Relaxed structures from a DFT study of Ar on Ni's site at the 1/2⟨110⟩ edge dislocation in Ni (Fm-3m)

They can include metastable forms and reference structures, such as a clean host or a free molecule. Learned potentials proposed many of the starting structures, and made any amorphous part.

The defect in the dipole's cell (ArNi743, net moment 477.4 μB), relaxed in RPBE with the first 500 atoms held:
744
Lattice="39.1815 0 0 0.065 24.6281 2.177 0 0 8.7077" pbc="T T T"
Ni 5.108 1.244 0.644
Ni 7.734 1.296 0.631
Ni 10.379 1.299 0.629
Ni 13.014 1.258 0.639
Ni 28.683 6.847 0.636
Ni 23.668 6.92 0.636
Ni 26.174 6.865 0.636
Ni 31.193 6.863 0.636
Ni 33.701 6.915 0.635
Ni 21.172 7.009 0.636
Ni 36.202 7.001 0.634
Ni 18.698 7.128 0.649
Ni 38.684 7.111 0.64
Ni 33.866 0.796 0.716
Ni 36.464 0.9 0.699
Ni 39.068 1.021 0.682
Ni 2.495 1.144 0.663
Ni 15.633 1.165 0.658
Ni 1.95 7.242 0.672
Ni 16.267 7.271 0.694
Ni 4.35 7.377 0.751
Ni 13.881 7.39 0.792
Ni 6.726 7.414 0.866
Ni 9.112 7.386 0.933
Ni 11.504 7.396 0.901
Ni 17.029 3.124 1.344
Ni 3.725 3.226 1.322
Ni 14.4 3.247 1.309
Ni 6.372 3.305 1.284
Ni 9.052 3.316 1.261
Ni 11.738 3.307 1.273
Ni 32.53 2.794 1.404
Ni 35.106 2.874 1.392
Ni 37.691 2.981 1.375
Ni 1.107 3.103 1.352
Ni 24.971 8.947 1.364
Ni 27.45 8.913 1.356
Ni 29.931 8.911 1.356
Ni 32.411 8.943 1.363
Ni 22.498 9.021 1.375
Ni 34.887 9.013 1.372
Ni 20.04 9.131 1.393
Ni 37.35 9.117 1.386
Ni 0.614 9.246 1.412
Ni 17.6 9.268 1.424
Ni 34.765 15.207 1.408
Ni 3.046 9.382 1.454
Ni 15.171 9.404 1.471
Ni 5.475 9.473 1.51
Ni 12.743 9.474 1.529
Ni 37.196 15.342 1.452
Ni 0.458 15.472 1.48
Ni 2.919 15.581 1.495
Ni 5.393 15.655 1.505
Ni 7.874 15.692 1.512
Ni 10.355 15.694 1.513
Ni 12.835 15.663 1.506
Ni 7.901 9.487 1.557
Ni 10.321 9.48 1.565
Ni 7.706 5.32 1.839
Ni 10.4 5.315 1.826
Ni 4.979 5.29 1.928
Ni 13.115 5.297 1.888
Ni 18.449 5.08 2.047
Ni 2.304 5.186 2.016
Ni 15.824 5.208 1.991
Ni 26.131 4.813 2.101
Ni 28.675 4.793 2.104
Ni 31.219 4.811 2.102
Ni 23.583 4.872 2.093
Ni 33.765 4.868 2.095
Ni 21.026 4.964 2.076
Ni 36.318 4.956 2.081
Ni 38.884 5.065 2.058
Ni 31.156 10.986 2.083
Ni 33.618 11.035 2.101
Ni 36.073 11.129 2.122
Ni 38.519 11.255 2.146
Ni 6.521 23.87 2.143
Ni 9.123 23.899 2.14
Ni 11.729 23.88 2.143
Ni 1.777 11.389 2.175
Ni 16.441 11.41 2.183
Ni 4.22 11.498 2.208
Ni 13.998 11.509 2.219
Ni 6.668 11.551 2.242
Ni 35.863 17.345 2.189
Ni 38.304 17.478 2.225
Ni 1.602 17.592 2.234
Ni 4.101 17.68 2.233
Ni 6.608 17.737 2.232
Ni 11.627 17.743 2.233
Ni 14.134 17.693 2.233
Ni 9.118 17.758 2.233
Ni 35.293 23.446 2.207
Ni 37.903 23.568 2.189
Ni 1.325 23.69 2.171
Ni 3.924 23.797 2.155
Ni 14.329 23.814 2.152
Ni 9.111 11.559 2.261
Ni 11.552 11.55 2.251
Ni 1.19 1.083 2.85
Ni 3.801 1.199 2.83
Ni 14.324 1.217 2.825
Ni 6.419 1.277 2.813
Ni 9.055 1.302 2.806
Ni 11.7 1.285 2.81
Ni 29.938 6.85 2.813
Ni 24.92 6.888 2.813
Ni 27.428 6.852 2.813
Ni 32.447 6.885 2.813
Ni 22.418 6.961 2.812
Ni 34.953 6.954 2.812
Ni 19.931 7.065 2.817
Ni 37.446 7.053 2.812
Ni 0.732 7.174 2.829
Ni 17.476 7.196 2.843
Ni 34.812 13.142 2.85
Ni 35.164 0.845 2.885
Ni 37.765 0.959 2.868
Ni 3.156 7.313 2.882
Ni 15.07 7.342 2.914
Ni 37.253 13.266 2.881
Ni 0.512 13.399 2.909
Ni 2.961 13.516 2.931
Ni 15.26 13.531 2.935
Ni 5.305 19.762 2.947
Ni 7.85 19.805 2.942
Ni 10.393 19.809 2.942
Ni 12.938 19.773 2.947
Ni 5.539 7.412 2.986
Ni 12.693 7.405 3.028
Ni 5.42 13.593 2.951
Ni 7.882 13.627 2.967
Ni 10.342 13.628 2.97
Ni 12.802 13.6 2.956
Ni 36.792 19.465 3.01
Ni 0.195 19.583 2.977
Ni 2.755 19.685 2.958
Ni 7.917 7.398 3.088
Ni 10.31 7.385 3.107
Ni 7.709 3.316 3.446
Ni 10.396 3.313 3.439
Ni 38.988 3.041 3.541
Ni 18.335 3.058 3.535
Ni 2.413 3.166 3.515
Ni 15.718 3.189 3.505
Ni 5.044 3.275 3.48
Ni 13.074 3.287 3.467
Ni 26.21 8.926 3.536
Ni 28.69 8.908 3.532
Ni 31.171 8.923 3.536
Ni 23.733 8.979 3.546
Ni 33.65 8.973 3.544
Ni 31.243 2.767 3.585
Ni 33.817 2.83 3.576
Ni 36.397 2.925 3.561
Ni 21.267 9.072 3.56
Ni 36.121 9.061 3.555
Ni 18.818 9.197 3.583
Ni 38.576 9.179 3.574
Ni 1.832 9.315 3.608
Ni 16.385 9.34 3.623
Ni 35.98 15.273 3.609
Ni 38.416 15.409 3.645
Ni 3.975 21.765 3.647
Ni 6.55 21.832 3.638
Ni 11.697 21.841 3.638
Ni 14.274 21.78 3.647
Ni 9.123 21.859 3.636
Ni 4.26 9.437 3.658
Ni 13.957 9.45 3.677
Ni 6.689 9.487 3.714
Ni 9.111 9.482 3.743
Ni 11.531 9.481 3.729
Ni 1.686 15.53 3.666
Ni 4.155 15.623 3.677
Ni 14.072 15.634 3.678
Ni 6.633 15.678 3.686
Ni 9.115 15.697 3.69
Ni 11.595 15.683 3.687
Ni 35.373 21.423 3.711
Ni 37.983 21.548 3.684
Ni 1.394 21.666 3.663
Ni 9.055 5.318 4.001
Ni 11.751 5.312 4.023
Ni 6.346 5.315 4.052
Ni 14.48 5.262 4.12
Ni 19.742 5.019 4.241
Ni 37.598 5.008 4.248
Ni 0.997 5.125 4.218
Ni 17.145 5.144 4.201
Ni 3.63 5.245 4.156
Ni 24.858 4.838 4.275
Ni 27.404 4.798 4.28
Ni 29.947 4.797 4.28
Ni 32.491 4.835 4.277
Ni 22.306 4.915 4.263
Ni 35.04 4.909 4.266
Ni 32.387 11.005 4.269
Ni 34.847 11.077 4.288
Ni 37.297 11.19 4.31
Ni 0.557 11.322 4.337
Ni 17.661 11.343 4.344
Ni 34.66 17.274 4.329
Ni 2.625 23.747 4.339
Ni 5.222 23.839 4.325
Ni 7.821 23.89 4.318
Ni 10.426 23.895 4.318
Ni 13.029 23.852 4.323
Ni 2.998 11.449 4.368
Ni 5.444 11.532 4.402
Ni 12.774 11.536 4.413
Ni 15.22 11.467 4.377
Ni 7.89 11.559 4.431
Ni 10.331 11.557 4.436
Ni 37.078 17.414 4.389
Ni 0.359 17.538 4.409
Ni 2.849 17.64 4.411
Ni 5.354 17.713 4.409
Ni 12.881 17.723 4.41
Ni 7.863 17.752 4.409
Ni 10.373 17.755 4.41
Ni 33.986 23.393 4.394
Ni 36.598 23.506 4.375
Ni 39.206 23.63 4.357
Ni 39.068 1.021 5.036
Ni 2.495 1.144 5.017
Ni 5.109 1.244 4.998
Ni 15.633 1.165 5.012
Ni 7.734 1.296 4.985
Ni 10.379 1.299 4.983
Ni 13.014 1.258 4.993
Ni 28.683 6.847 4.99
Ni 23.668 6.92 4.989
Ni 26.174 6.865 4.99
Ni 31.193 6.863 4.99
Ni 33.701 6.915 4.989
Ni 21.172 7.009 4.99
Ni 36.202 7.001 4.988
Ni 18.698 7.128 5.003
Ni 38.684 7.111 4.994
Ni 1.95 7.242 5.026
Ni 16.267 7.271 5.048
Ni 33.589 13.097 5.01
Ni 36.033 13.2 5.043
Ni 33.866 0.796 5.069
Ni 36.464 0.9 5.053
Ni 4.35 7.376 5.105
Ni 13.881 7.39 5.146
Ni 38.473 13.333 5.073
Ni 1.735 13.461 5.097
Ni 4.189 13.56 5.118
Ni 6.651 13.615 5.137
Ni 9.112 13.63 5.148
Ni 11.572 13.618 5.142
Ni 14.032 13.571 5.123
Ni 1.477 19.636 5.143
Ni 4.031 19.727 5.128
Ni 14.212 19.741 5.128
Ni 6.578 19.788 5.12
Ni 9.122 19.812 5.119
Ni 11.665 19.796 5.121
Ni 6.726 7.414 5.22
Ni 35.48 19.403 5.214
Ni 38.089 19.525 5.168
Ni 9.112 7.386 5.287
Ni 11.504 7.395 5.255
Ni 6.372 3.305 5.638
Ni 9.051 3.316 5.615
Ni 11.738 3.307 5.626
Ni 35.106 2.874 5.746
Ni 37.691 2.981 5.728
Ni 1.107 3.103 5.706
Ni 17.029 3.124 5.698
Ni 3.725 3.226 5.675
Ni 14.4 3.247 5.663
Ni 24.971 8.947 5.717
Ni 27.45 8.913 5.71
Ni 29.931 8.911 5.71
Ni 32.411 8.943 5.716
Ni 22.498 9.021 5.729
Ni 34.887 9.013 5.726
Ni 20.04 9.131 5.746
Ni 37.35 9.117 5.739
Ni 32.53 2.794 5.758
Ni 0.614 9.246 5.765
Ni 17.6 9.268 5.778
Ni 3.046 9.382 5.808
Ni 15.171 9.404 5.825
Ni 34.765 15.207 5.761
Ni 37.196 15.342 5.806
Ni 0.458 15.472 5.834
Ni 2.919 15.581 5.849
Ni 0.1 21.609 5.85
Ni 2.686 21.719 5.832
Ni 5.263 21.803 5.819
Ni 12.985 21.815 5.818
Ni 7.837 21.851 5.813
Ni 10.41 21.855 5.814
Ni 5.475 9.473 5.864
Ni 7.901 9.487 5.911
Ni 10.321 9.48 5.919
Ni 12.743 9.474 5.883
Ni 5.393 15.655 5.858
Ni 7.874 15.692 5.866
Ni 10.355 15.694 5.867
Ni 12.835 15.663 5.86
Ni 36.681 21.485 5.874
Ni 7.706 5.32 6.193
Ni 10.4 5.315 6.18
Ni 13.115 5.297 6.241
Ni 15.824 5.208 6.345
Ni 4.98 5.29 6.282
Ni 23.583 4.872 6.447
Ni 33.765 4.868 6.449
Ni 21.026 4.964 6.43
Ni 36.318 4.956 6.435
Ni 18.449 5.08 6.401
Ni 38.884 5.065 6.412
Ni 2.304 5.186 6.37
Ni 31.156 10.986 6.437
Ni 26.131 4.813 6.455
Ni 28.675 4.793 6.458
Ni 31.219 4.811 6.456
Ni 33.618 11.035 6.455
Ni 36.073 11.129 6.476
Ni 38.519 11.255 6.5
Ni 1.777 11.389 6.529
Ni 16.441 11.41 6.537
Ni 35.863 17.345 6.543
Ni 37.903 23.568 6.542
Ni 1.325 23.69 6.525
Ni 3.924 23.797 6.508
Ni 14.329 23.814 6.506
Ni 6.521 23.87 6.497
Ni 9.123 23.899 6.494
Ni 11.729 23.88 6.496
Ni 4.22 11.498 6.562
Ni 13.998 11.509 6.572
Ni 6.668 11.551 6.596
Ni 9.111 11.559 6.614
Ni 11.552 11.55 6.605
Ni 38.304 17.478 6.579
Ni 1.602 17.592 6.588
Ni 4.101 17.68 6.587
Ni 6.608 17.737 6.586
Ni 11.627 17.743 6.587
Ni 14.134 17.693 6.587
Ni 9.118 17.758 6.587
Ni 35.293 23.446 6.561
Ni 35.164 0.845 7.239
Ni 37.765 0.959 7.222
Ni 1.19 1.083 7.204
Ni 3.801 1.199 7.184
Ni 14.324 1.217 7.179
Ni 6.419 1.277 7.167
Ni 9.056 1.302 7.16
Ni 11.699 1.285 7.164
Ni 29.938 6.85 7.167
Ni 24.92 6.888 7.167
Ni 27.428 6.852 7.167
Ni 32.447 6.885 7.167
Ni 22.418 6.961 7.166
Ni 34.953 6.954 7.166
Ni 19.931 7.065 7.171
Ni 37.446 7.053 7.167
Ni 0.732 7.174 7.183
Ni 17.476 7.196 7.197
Ni 3.156 7.313 7.236
Ni 34.812 13.142 7.204
Ni 37.253 13.266 7.235
Ni 15.07 7.342 7.268
Ni 5.539 7.412 7.34
Ni 0.512 13.399 7.263
Ni 2.961 13.516 7.285
Ni 15.26 13.531 7.289
Ni 5.42 13.593 7.305
Ni 7.882 13.627 7.321
Ni 10.342 13.628 7.324
Ni 12.802 13.6 7.31
Ni 0.195 19.583 7.331
Ni 2.755 19.685 7.312
Ni 5.305 19.762 7.3
Ni 7.85 19.805 7.296
Ni 10.393 19.809 7.296
Ni 12.938 19.773 7.301
Ni 7.917 7.398 7.442
Ni 12.694 7.405 7.382
Ni 36.792 19.465 7.364
Ni 10.31 7.385 7.461
Ni 5.044 3.275 7.834
Ni 7.709 3.316 7.8
Ni 10.396 3.314 7.793
Ni 13.074 3.287 7.821
Ni 31.243 2.767 7.939
Ni 33.817 2.83 7.93
Ni 36.397 2.925 7.915
Ni 38.988 3.041 7.895
Ni 18.335 3.058 7.889
Ni 2.413 3.167 7.869
Ni 15.718 3.19 7.859
Ni 26.21 8.926 7.89
Ni 28.69 8.908 7.886
Ni 31.171 8.923 7.89
Ni 23.733 8.979 7.9
Ni 33.65 8.973 7.898
Ni 21.267 9.072 7.914
Ni 36.121 9.061 7.909
Ni 18.818 9.197 7.937
Ni 38.576 9.179 7.928
Ni 1.832 9.315 7.962
Ni 16.385 9.34 7.977
Ni 4.26 9.437 8.012
Ni 13.957 9.45 8.031
Ni 35.98 15.273 7.963
Ni 38.416 15.409 7.999
Ni 1.686 15.53 8.02
Ni 4.155 15.623 8.031
Ni 14.072 15.634 8.032
Ni 6.633 15.678 8.04
Ni 9.115 15.697 8.045
Ni 11.595 15.683 8.042
Ni 37.984 21.548 8.038
Ni 1.394 21.666 8.017
Ni 3.975 21.765 8.001
Ni 6.55 21.832 7.992
Ni 11.697 21.841 7.992
Ni 14.274 21.78 8.001
Ni 9.123 21.859 7.99
Ni 6.689 9.487 8.068
Ni 9.111 9.482 8.098
Ni 11.531 9.481 8.083
Ni 35.373 21.423 8.065
Ni 6.346 5.315 8.406
Ni 9.054 5.318 8.355
Ni 11.751 5.312 8.377
Ni 3.63 5.245 8.51
Ni 14.48 5.262 8.474
Ni 24.858 4.838 8.629
Ni 27.404 4.798 8.634
Ni 29.947 4.797 8.635
Ni 32.491 4.835 8.631
Ni 22.306 4.915 8.617
Ni 35.04 4.909 8.62
Ni 19.742 5.019 8.595
Ni 37.598 5.008 8.602
Ni 0.997 5.125 8.572
Ni 17.145 5.144 8.556
Ni 32.387 11.005 8.623
Ni 34.847 11.077 8.642
Ni 37.297 11.19 8.664
Ni 0.557 11.322 8.691
Ni 17.661 11.343 8.698
Ni 2.998 11.449 8.722
Ni 15.22 11.467 8.731
Ni 34.66 17.274 8.683
Ni 37.078 17.414 8.743
Ni 33.986 23.393 8.749
Ni 36.598 23.506 8.729
Ni 39.206 23.63 8.711
Ni 2.625 23.747 8.694
Ni 5.222 23.839 8.679
Ni 7.821 23.89 8.672
Ni 10.426 23.895 8.672
Ni 13.029 23.852 8.677
Ni 5.444 11.532 8.757
Ni 12.774 11.536 8.767
Ni 7.89 11.559 8.785
Ni 10.331 11.557 8.79
Ni 0.359 17.538 8.763
Ni 2.85 17.64 8.765
Ni 5.354 17.713 8.763
Ni 12.881 17.723 8.764
Ni 7.863 17.752 8.763
Ni 10.373 17.755 8.764
Ni 33.589 13.097 9.364
Ni 36.033 13.2 9.397
Ni 38.473 13.333 9.427
Ni 1.735 13.461 9.452
Ni 4.189 13.56 9.472
Ni 6.651 13.615 9.491
Ni 9.112 13.63 9.502
Ni 11.572 13.618 9.496
Ni 14.032 13.571 9.477
Ni 38.089 19.525 9.522
Ni 1.477 19.636 9.497
Ni 4.031 19.727 9.482
Ni 14.212 19.741 9.482
Ni 6.578 19.788 9.475
Ni 9.121 19.812 9.473
Ni 11.665 19.796 9.475
Ni 35.48 19.403 9.569
Ni 36.681 21.485 10.228
Ni 0.1 21.609 10.204
Ni 2.686 21.719 10.186
Ni 5.263 21.803 10.173
Ni 12.985 21.815 10.173
Ni 7.837 21.851 10.168
Ni 10.41 21.855 10.168
Ni 26.066 0.725 0.706
Ni 28.685 0.723 0.727
Ni 31.282 0.742 0.729
Ni 23.468 0.796 0.693
Ni 20.852 0.921 0.688
Ni 18.243 1.046 0.675
Ni 24.809 2.794 1.393
Ni 27.382 2.752 1.403
Ni 29.96 2.761 1.409
Ni 22.231 2.88 1.382
Ni 19.636 2.999 1.367
Ni 25.069 15.102 1.361
Ni 32.337 15.12 1.359
Ni 22.627 15.187 1.405
Ni 20.204 15.355 1.448
Ni 17.763 15.487 1.475
Ni 15.305 15.593 1.493
Ni 26.331 17.167 2.017
Ni 28.712 17.191 1.961
Ni 31.091 17.171 2.02
Ni 23.773 11.034 2.107
Ni 26.234 10.983 2.087
Ni 28.694 10.969 2.077
Ni 21.319 11.136 2.127
Ni 23.909 17.121 2.129
Ni 33.465 17.216 2.114
Ni 18.878 11.272 2.151
Ni 21.544 17.367 2.178
Ni 19.093 17.492 2.213
Ni 16.62 17.605 2.224
Ni 24.786 23.323 2.192
Ni 27.486 23.346 2.242
Ni 30.097 23.33 2.243
Ni 32.697 23.362 2.23
Ni 22.115 23.486 2.196
Ni 19.517 23.598 2.18
Ni 16.921 23.716 2.167
Ni 16.937 1.108 2.845
Ni 27.476 13.039 2.795
Ni 29.919 13.035 2.795
Ni 25.032 13.057 2.822
Ni 32.366 13.063 2.818
Ni 24.767 0.75 2.874
Ni 27.367 0.707 2.891
Ni 29.984 0.726 2.906
Ni 22.166 0.848 2.864
Ni 32.578 0.765 2.901
Ni 19.549 0.981 2.859
Ni 22.583 13.137 2.854
Ni 20.146 13.279 2.881
Ni 17.707 13.415 2.909
Ni 20.572 19.485 2.976
Ni 18.012 19.602 2.961
Ni 15.474 19.701 2.953
Ni 34.174 19.347 3.068
Ni 23.177 19.331 3.166
Ni 28.848 19.277 3.225
Ni 31.502 19.281 3.165
Ni 26.238 19.278 3.34
Ni 26.275 15.111 3.516
Ni 28.701 15.104 3.49
Ni 31.123 15.104 3.514
Ni 28.668 2.747 3.581
Ni 23.522 2.831 3.564
Ni 26.095 2.765 3.575
Ni 20.938 2.934 3.55
Ni 23.848 15.135 3.574
Ni 33.551 15.155 3.561
Ni 21.419 15.28 3.606
Ni 18.984 15.422 3.639
Ni 16.535 15.543 3.661
Ni 24.728 21.288 3.723
Ni 32.769 21.327 3.748
Ni 22.007 21.443 3.699
Ni 19.417 21.575 3.673
Ni 16.84 21.69 3.659
Ni 27.518 21.311 3.798
Ni 30.144 21.299 3.784
Ni 27.515 17.191 4.145
Ni 25.117 17.218 4.204
Ni 29.902 17.184 4.16
Ni 32.276 17.181 4.244
Ni 25.003 11.004 4.274
Ni 27.464 10.974 4.256
Ni 29.925 10.971 4.255
Ni 22.545 11.08 4.294
Ni 20.098 11.203 4.314
Ni 22.733 17.256 4.343
Ni 23.465 23.386 4.349
Ni 15.623 23.769 4.337
Ni 20.313 17.424 4.373
Ni 17.856 17.55 4.395
Ni 15.376 17.651 4.405
Ni 26.112 23.308 4.37
Ni 28.785 23.325 4.427
Ni 31.397 23.337 4.416
Ni 20.825 23.53 4.367
Ni 18.22 23.657 4.351
Ni 23.466 0.797 5.048
Ni 20.861 0.911 5.036
Ni 18.245 1.043 5.029
Ni 26.255 13.047 4.982
Ni 28.699 13.032 4.968
Ni 31.142 13.044 4.982
Ni 23.807 13.095 5.016
Ni 21.363 13.207 5.045
Ni 26.067 0.723 5.063
Ni 28.673 0.707 5.073
Ni 31.279 0.738 5.082
Ni 18.925 13.347 5.072
Ni 16.484 13.477 5.098
Ni 19.274 19.542 5.139
Ni 16.742 19.654 5.132
Ni 21.814 19.406 5.157
Ni 32.84 19.306 5.292
Ni 24.68 19.314 5.36
Ni 27.56 19.279 5.398
Ni 30.172 19.277 5.377
Ni 24.809 2.793 5.749
Ni 22.231 2.88 5.735
Ni 19.639 2.995 5.719
Ni 25.063 15.125 5.711
Ni 27.493 15.102 5.67
Ni 29.911 15.102 5.674
Ni 32.336 15.121 5.714
Ni 27.382 2.75 5.756
Ni 29.955 2.754 5.76
Ni 22.631 15.203 5.77
Ni 20.2 15.352 5.799
Ni 17.76 15.485 5.828
Ni 15.304 15.592 5.846
Ni 23.341 21.354 5.836
Ni 18.128 21.634 5.842
Ni 15.555 21.739 5.829
Ni 26.119 21.278 5.888
Ni 31.457 21.305 5.944
Ni 34.076 21.371 5.906
Ni 20.714 21.511 5.861
Ni 28.817 21.303 5.972
Ni 26.309 17.177 6.326
Ni 28.704 17.194 6.319
Ni 26.234 10.983 6.439
Ni 28.696 10.968 6.431
Ni 31.087 17.173 6.373
Ni 23.773 11.035 6.459
Ni 21.319 11.135 6.479
Ni 18.877 11.27 6.505
Ni 23.932 17.214 6.466
Ni 33.463 17.216 6.468
Ni 21.523 17.347 6.535
Ni 24.786 23.353 6.52
Ni 22.153 23.451 6.534
Ni 19.525 23.593 6.533
Ni 16.922 23.715 6.521
Ni 19.084 17.489 6.563
Ni 16.617 17.604 6.577
Ni 27.43 23.302 6.576
Ni 30.087 23.322 6.597
Ni 32.695 23.361 6.584
Ni 27.479 13.036 7.148
Ni 29.92 13.036 7.149
Ni 24.766 0.749 7.233
Ni 27.372 0.714 7.244
Ni 22.161 0.856 7.219
Ni 19.553 0.979 7.21
Ni 16.938 1.107 7.198
Ni 22.582 13.134 7.207
Ni 25.031 13.056 7.172
Ni 32.366 13.064 7.172
Ni 20.142 13.272 7.234
Ni 29.978 0.721 7.255
Ni 32.576 0.764 7.254
Ni 17.705 13.414 7.262
Ni 23.033 19.32 7.263
Ni 20.534 19.48 7.321
Ni 18.002 19.6 7.311
Ni 15.471 19.701 7.306
Ni 26.268 19.282 7.442
Ni 34.175 19.347 7.421
Ni 31.504 19.282 7.513
Ni 28.849 19.283 7.571
Ni 28.702 15.11 7.844
Ni 28.67 2.75 7.936
Ni 23.522 2.832 7.919
Ni 26.095 2.766 7.929
Ni 20.935 2.937 7.905
Ni 23.841 15.131 7.913
Ni 26.287 15.091 7.856
Ni 31.123 15.106 7.868
Ni 33.551 15.156 7.915
Ni 24.709 21.388 7.915
Ni 21.408 15.261 7.956
Ni 18.981 15.421 7.992
Ni 16.534 15.543 8.015
Ni 22.038 21.432 8.039
Ni 19.415 21.574 8.026
Ni 16.839 21.69 8.012
Ni 27.457 21.293 8.135
Ni 30.142 21.297 8.133
Ni 32.769 21.327 8.101
Ni 27.496 17.221 8.494
Ni 29.896 17.187 8.513
Ni 25.003 11.002 8.626
Ni 27.465 10.971 8.61
Ni 29.925 10.972 8.61
Ni 22.544 11.078 8.646
Ni 25.129 17.09 8.561
Ni 32.274 17.183 8.598
Ni 20.097 11.199 8.668
Ni 22.714 17.238 8.669
Ni 20.307 17.422 8.731
Ni 17.853 17.55 8.75
Ni 26.105 23.309 8.746
Ni 23.466 23.395 8.719
Ni 20.835 23.524 8.708
Ni 18.222 23.656 8.703
Ni 15.624 23.769 8.69
Ni 15.375 17.651 8.759
Ni 28.765 23.312 8.761
Ni 31.392 23.335 8.768
Ni 26.256 13.038 9.335
Ni 28.698 13.035 9.322
Ni 31.142 13.044 9.335
Ni 23.807 13.085 9.369
Ni 21.361 13.199 9.398
Ni 18.927 13.348 9.426
Ni 16.484 13.477 9.453
Ni 21.753 19.401 9.5
Ni 19.256 19.543 9.497
Ni 16.738 19.655 9.486
Ni 32.842 19.307 9.645
Ar 24.691 19.468 9.594
Ni 30.195 19.278 9.727
Ni 27.629 19.279 9.771
Ni 27.493 15.106 10.02
Ni 29.913 15.101 10.028
Ni 20.694 21.513 10.207
Ni 18.121 21.637 10.197
Ni 15.552 21.74 10.183
Ni 28.844 21.31 10.314
Ni 31.464 21.309 10.299
Ni 34.078 21.371 10.26
Ni 23.227 21.456 10.282
Ni 26.275 21.376 10.372
